Relaxed structures: Im-3m Na(110) on Fm-3m Cs2ZrCl6(110)

6 cells of Na(110) on 1 of Cs2ZrCl6(110), with [1-1-1] along [1-10]; the film is strained by +0.7% and +0.7% in the plane and −0.3% along its normal. The learned potential PET-MAD placed the film on the substrate, for up to three pairs of terminations. DFT then relaxed up to 6 Å on each side of the interface, with the rest of the substrate held and the rest of the film rigid, and the same atoms of each slab alone.

The interface (Cl30Cs10Na24Zr5), relaxed in r2SCAN+rVV10:
69
Lattice="7.2954 0 0 0 10.3173 0 0 0 43.2" pbc="T T F"
Cl 5.493 0.005 7.241
Cl 1.792 10.313 7.237
Zr 7.294 0.001 8.886
Cl -0.001 2.478 8.965
Cl 7.291 7.84 8.964
Cs 3.649 2.443 9.07
Cs 3.65 7.871 9.057
Cl 1.71 10.316 10.718
Cl 5.577 10.315 10.718
Cl 1.916 5.163 10.858
Cl 5.38 5.152 10.859
Cs 0.002 2.556 12.608
Cl 3.641 2.687 12.649
Zr 3.648 5.16 12.636
Cl 3.649 7.633 12.646
Cs 0.004 7.764 12.608
Cl 1.898 5.159 14.379
Cl 5.397 5.159 14.379
Cl 1.75 0 14.528
Cl 5.546 0 14.528
Zr 0 0 16.277
Cl 0 2.475 16.277
Cs 3.648 2.579 16.277
Cs 3.648 7.738 16.277
Cl 0 7.843 16.277
Cl 1.75 0 18.027
Cl 5.546 0 18.027
Cl 1.898 5.159 18.175
Cl 5.397 5.159 18.175
Cs 0 2.566 19.898
Cl 3.645 2.667 19.921
Zr 3.646 5.156 19.907
Cl 3.645 7.646 19.925
Cs 7.29 7.749 19.901
Cl 1.888 5.153 21.708
Cl 5.396 5.152 21.713
Cl 5.552 0.014 21.914
Cl 1.726 10.312 21.949
Cs 3.644 2.542 23.364
Cs 3.615 7.772 23.36
Zr 7.267 10.303 23.696
Cl 7.215 7.806 23.938
Cl 0.029 2.467 24.021
Cl 5.412 0.015 25.515
Cl 1.732 10.211 25.609
Na 6.669 8.19 26.8
Na 7.262 1.712 26.928
Na 1.461 4.938 27.108
Na 3.635 1.459 27.327
Na 5.005 4.949 27.273
Na 2.892 8.267 27.425
Na 6.198 3.061 30.035
Na 0.133 6.681 29.957
Na 2.516 3.139 30.057
Na 5.064 9.962 30.055
Na 1.362 10.095 30.069
Na 3.799 6.607 30.161
Na 0.126 1.423 32.99
Na 3.773 1.423 32.99
Na 1.341 4.862 32.99
Na 4.989 4.862 32.99
Na 2.557 8.301 32.99
Na 6.205 8.301 32.99
Na 2.558 3.146 35.935
Na 6.205 3.146 35.935
Na 0.126 6.585 35.935
Na 3.773 6.585 35.935
Na 1.342 10.024 35.935
Na 4.989 10.024 35.935

The strained slab of Im-3m Na(110) alone (Na24), relaxed in r2SCAN+rVV10:
24
Lattice="7.2954 0 0 0 10.3173 0 0 0 22.4" pbc="T T F"
Na 0.14 1.444 6.806
Na 3.783 1.438 6.803
Na 1.355 4.876 6.815
Na 5.004 4.874 6.838
Na 2.616 8.299 6.843
Na 6.259 8.301 6.825
Na 2.549 3.141 9.707
Na 6.197 3.138 9.719
Na 0.124 6.577 9.719
Na 3.771 6.575 9.734
Na 1.345 10.022 9.713
Na 4.988 10.015 9.705
Na 0.109 1.415 12.652
Na 3.757 1.415 12.652
Na 1.325 4.854 12.652
Na 4.973 4.854 12.652
Na 2.541 8.293 12.652
Na 6.189 8.293 12.652
Na 2.541 3.138 15.597
Na 6.189 3.138 15.597
Na 0.109 6.577 15.597
Na 3.757 6.577 15.597
Na 1.325 10.016 15.597
Na 4.973 10.016 15.597
